Relaxed structures from a DFT study of the etch step (*Si)2SiBr2 + H(g) → (*Si)SiHBr2 + *Si• (H• breaking the Si-Si back bond; once the site has reacted with 1 Br2) on Si(100)-(2×1), with one Br on each dimer atom

They can include metastable forms and reference structures, such as a clean host or a free molecule. Learned potentials proposed many of the starting structures, and made any amorphous part.

A slab (Br10H17Si56), relaxed in r2SCAN+rVV10 with the first 32 atoms held:
83
Lattice="10.8715 0 0 0 10.8715 0 0 0 25" pbc="T T F"
H 0.806 0.806 6.004
H 6.24 0.804 6
H 1.912 1.912 6.004
H 7.349 1.914 6
H 3.524 3.524 6.004
H 8.958 3.522 6
H 4.63 4.63 6.004
H 10.067 4.632 6
H 0.804 6.24 6
H 6.242 6.242 6.004
H 1.914 7.349 6
H 7.348 7.348 6.004
H 3.522 8.958 6
H 8.959 8.959 6.004
H 4.632 10.067 6
H 10.066 10.066 6.004
Si 0 0 6.927
Si 5.436 0 6.927
Si 2.718 2.718 6.927
Si 8.154 2.718 6.927
Si 0 5.436 6.927
Si 5.436 5.436 6.927
Si 2.718 8.154 6.927
Si 8.154 8.154 6.927
Si 4.077 1.359 8.286
Si 9.513 1.359 8.286
Si 1.359 4.077 8.286
Si 6.795 4.077 8.286
Si 4.077 6.795 8.286
Si 9.513 6.795 8.286
Si 1.359 9.513 8.286
Si 6.795 9.513 8.286
Si 2.724 0.024 9.623
Si 8.129 0.016 9.635
Si 5.445 2.702 9.645
Si 10.861 2.74 9.635
Si 2.7 5.45 9.639
Si 0.034 8.106 9.633
Si 5.424 8.167 9.633
Si 8.158 5.426 9.669
Si 4.052 4.064 10.946
Si 9.503 9.476 10.889
Si 1.36 1.389 10.957
Si 6.731 6.775 10.992
Si 4.119 9.589 10.991
Si 6.789 1.365 11.064
Si 9.564 4.089 11.072
Si 1.383 6.781 11.083
Si 10.858 10.835 12.202
Si 2.696 2.762 12.326
Si 8.144 8.148 12.252
Si 2.767 8.245 12.318
Si 8.181 2.716 12.407
Si 5.337 5.399 12.354
Si 5.454 0.013 12.491
Si 0.056 5.403 12.528
Si 1.314 9.537 13.642
Si 9.48 1.186 13.651
Si 3.97 1.406 13.731
Si 6.809 4.132 13.686
Si 9.458 6.825 13.686
Si 4.177 6.988 13.695
Si 6.911 9.481 13.764
Si 1.405 3.971 13.892
Si 0.412 2.054 14.736
Si 2.17 0.43 14.914
Si 7.674 5.941 14.932
Si 6.024 7.698 14.949
Si 10.428 8.573 14.871
Si 5.366 2.828 14.96
Si 8.759 10.276 14.985
Br 2.583 6.955 15.331
Si 2.032 4.019 16.335
Br 4.587 4.533 16.308
Br 6.273 1.515 16.477
H 2.554 2.655 16.602
Br 10.61 2.837 16.813
Br 10.838 7.88 16.959
Br 2.574 10.746 17.033
Br 8.071 5.386 17.058
Br 5.542 8.249 17.056
Br 8.765 10.587 17.212
Br 1.911 5.082 18.328

A slab (Br10H17Si56, net moment 1 μB), relaxed in r2SCAN+rVV10 with the first 32 atoms held:
83
Lattice="10.8715 0 0 0 10.8715 0 0 0 25" pbc="T T F"
H 0.806 0.806 6.004
H 6.24 0.804 6
H 1.912 1.912 6.004
H 7.349 1.914 6
H 3.524 3.524 6.004
H 8.958 3.522 6
H 4.63 4.63 6.004
H 10.067 4.632 6
H 0.804 6.24 6
H 6.242 6.242 6.004
H 1.914 7.349 6
H 7.348 7.348 6.004
H 3.522 8.958 6
H 8.959 8.959 6.004
H 4.632 10.067 6
H 10.066 10.066 6.004
Si 0 0 6.927
Si 5.436 0 6.927
Si 2.718 2.718 6.927
Si 8.154 2.718 6.927
Si 0 5.436 6.927
Si 5.436 5.436 6.927
Si 2.718 8.154 6.927
Si 8.154 8.154 6.927
Si 4.077 1.359 8.286
Si 9.513 1.359 8.286
Si 1.359 4.077 8.286
Si 6.795 4.077 8.286
Si 4.077 6.795 8.286
Si 9.513 6.795 8.286
Si 1.359 9.513 8.286
Si 6.795 9.513 8.286
Si 2.727 0.016 9.621
Si 8.13 0.017 9.638
Si 5.443 2.705 9.648
Si 10.862 2.735 9.636
Si 2.702 5.45 9.641
Si 0.035 8.107 9.638
Si 5.425 8.168 9.638
Si 8.157 5.422 9.678
Si 1.362 1.375 10.946
Si 9.504 9.477 10.89
Si 4.039 4.054 10.951
Si 6.727 6.774 10.999
Si 4.125 9.594 10.994
Si 6.792 1.37 11.063
Si 9.568 4.09 11.072
Si 1.384 6.778 11.083
Si 10.86 10.833 12.203
Si 2.665 2.762 12.322
Si 8.151 8.146 12.25
Si 2.774 8.25 12.319
Si 8.187 2.718 12.412
Si 5.327 5.387 12.359
Si 5.457 0.026 12.496
Si 0.076 5.38 12.526
Si 1.331 9.552 13.648
Si 9.513 1.208 13.664
Si 3.968 1.431 13.731
Si 6.807 4.133 13.692
Si 9.48 6.821 13.672
Si 4.192 6.999 13.699
Si 6.938 9.5 13.76
Si 1.475 4.033 13.917
Si 0.451 2.108 14.728
Si 2.179 0.454 14.921
Si 7.698 5.943 14.926
Si 6.059 7.71 14.937
Si 10.45 8.568 14.864
Si 5.35 2.86 14.984
Si 8.79 10.28 14.981
Br 2.631 6.962 15.342
Br 4.608 4.527 16.343
Br 6.305 1.498 16.429
Si 1.896 4.087 16.472
H 2.501 2.737 16.652
Br 10.573 2.77 16.829
Br 0.009 7.861 16.942
Br 8.118 5.397 17.044
Br 5.564 8.239 17.039
Br 2.587 10.76 17.033
Br 8.747 10.533 17.213
Br 1.921 5.024 18.554

A slab (Br10H17Si56, net moment 1 μB), relaxed in r2SCAN+rVV10 with the first 32 atoms held:
83
Lattice="10.8715 0 0 0 10.8715 0 0 0 25" pbc="T T F"
H 0.806 0.806 6.004
H 6.24 0.804 6
H 1.912 1.912 6.004
H 7.349 1.914 6
H 3.524 3.524 6.004
H 8.958 3.522 6
H 4.63 4.63 6.004
H 10.067 4.632 6
H 0.804 6.24 6
H 6.242 6.242 6.004
H 1.914 7.349 6
H 7.348 7.348 6.004
H 3.522 8.958 6
H 8.959 8.959 6.004
H 4.632 10.067 6
H 10.066 10.066 6.004
Si 0 0 6.927
Si 5.436 0 6.927
Si 2.718 2.718 6.927
Si 8.154 2.718 6.927
Si 0 5.436 6.927
Si 5.436 5.436 6.927
Si 2.718 8.154 6.927
Si 8.154 8.154 6.927
Si 4.077 1.359 8.286
Si 9.513 1.359 8.286
Si 1.359 4.077 8.286
Si 6.795 4.077 8.286
Si 4.077 6.795 8.286
Si 9.513 6.795 8.286
Si 1.359 9.513 8.286
Si 6.795 9.513 8.286
Si 8.126 0.027 9.644
Si 5.459 2.701 9.649
Si 10.855 2.737 9.642
Si 8.145 5.433 9.644
Si 2.713 5.454 9.638
Si 0.008 8.145 9.627
Si 2.746 10.848 9.629
Si 5.428 8.147 9.666
Si 1.383 1.357 10.916
Si 4.111 4.108 10.949
Si 9.505 9.518 10.923
Si 9.484 4.089 11.033
Si 1.358 6.804 11.022
Si 6.788 6.771 11.019
Si 6.77 1.343 11.085
Si 4.083 9.512 11.053
Si 2.773 2.711 12.221
Si 0.022 10.864 12.227
Si 8.164 8.178 12.288
Si 8.14 2.734 12.437
Si 5.455 5.379 12.402
Si 10.839 5.471 12.386
Si 2.696 8.164 12.412
Si 5.408 10.849 12.494
Si 1.34 3.975 13.548
Si 9.571 1.31 13.642
Si 9.504 6.89 13.729
Si 1.301 9.578 13.734
Si 4.018 1.44 13.763
Si 6.864 9.463 13.796
Si 6.782 4.035 13.889
Si 4.108 6.903 13.889
Si 2.153 0.547 14.925
Si 0.459 2.248 14.859
Si 2.71 5.286 14.856
H 3.643 7.966 14.934
Si 8.707 10.426 14.911
Si 7.818 5.881 14.986
Si 6.135 7.57 15.02
Si 10.367 8.717 14.982
Si 5.523 2.501 15.301
Br 5.503 0.278 16.076
Br 3.708 3.838 16.368
Br 1.543 6.323 16.389
Br 0.02 2.979 16.909
Br 8.594 0.272 17.009
Br 2.35 0.121 17.106
Br 8.614 5.766 17.053
Br 6.647 3.099 17.245
Br 5.564 7.869 17.158
Br 10.599 8.602 17.213

A slab (Br10H17Si56, net moment 1 μB), relaxed in r2SCAN+rVV10 with the first 32 atoms held:
83
Lattice="10.8715 0 0 0 10.8715 0 0 0 25" pbc="T T F"
H 0.806 0.806 6.004
H 6.24 0.804 6
H 1.912 1.912 6.004
H 7.349 1.914 6
H 3.524 3.524 6.004
H 8.958 3.522 6
H 4.63 4.63 6.004
H 10.067 4.632 6
H 0.804 6.24 6
H 6.242 6.242 6.004
H 1.914 7.349 6
H 7.348 7.348 6.004
H 3.522 8.958 6
H 8.959 8.959 6.004
H 4.632 10.067 6
H 10.066 10.066 6.004
Si 0 0 6.927
Si 5.436 0 6.927
Si 2.718 2.718 6.927
Si 8.154 2.718 6.927
Si 0 5.436 6.927
Si 5.436 5.436 6.927
Si 2.718 8.154 6.927
Si 8.154 8.154 6.927
Si 4.077 1.359 8.286
Si 9.513 1.359 8.286
Si 1.359 4.077 8.286
Si 6.795 4.077 8.286
Si 4.077 6.795 8.286
Si 9.513 6.795 8.286
Si 1.359 9.513 8.286
Si 6.795 9.513 8.286
Si 8.135 0.023 9.634
Si 10.842 2.739 9.643
Si 2.7 5.456 9.637
Si 0.045 8.121 9.636
Si 5.427 8.155 9.637
Si 2.742 10.849 9.625
Si 5.458 2.72 9.655
Si 8.135 5.427 9.671
Si 1.362 1.351 10.905
Si 9.528 9.505 10.886
Si 4.076 4.11 10.95
Si 6.737 6.79 11.012
Si 4.104 9.511 11.027
Si 6.812 1.377 11.066
Si 9.484 4.069 11.073
Si 1.383 6.783 11.08
Si 10.845 0.016 12.219
Si 2.746 2.694 12.217
Si 8.21 8.145 12.232
Si 0.026 5.38 12.433
Si 5.3 5.489 12.406
Si 2.736 8.207 12.438
Si 5.494 10.833 12.415
Si 8.123 2.732 12.518
Si 4.014 1.319 13.623
Si 1.426 3.944 13.649
Si 9.605 1.309 13.75
Si 9.492 6.798 13.687
Si 7.03 9.546 13.696
Si 1.276 9.568 13.65
Si 6.638 4.165 13.774
Si 4.157 7.021 13.895
Si 2.229 0.437 14.866
Si 0.567 2.173 14.913
Si 7.688 5.922 14.918
Si 6.167 7.788 14.89
Si 10.423 8.58 14.892
Si 5.217 2.725 15.021
Si 8.833 10.349 14.991
Br 1.424 5.418 15.958
Br 6.751 1.606 16.138
Si 3.473 6.343 16.063
H 4.625 5.476 16.363
Br 3.798 3.083 16.722
Br 2.808 10.572 16.88
Br 0.051 2.586 17.049
Br 8.149 5.317 17.01
Br 10.84 8.094 17.018
Br 6.09 8.469 17.009
Br 8.841 10.632 17.23
Br 3.166 7.285 18.061
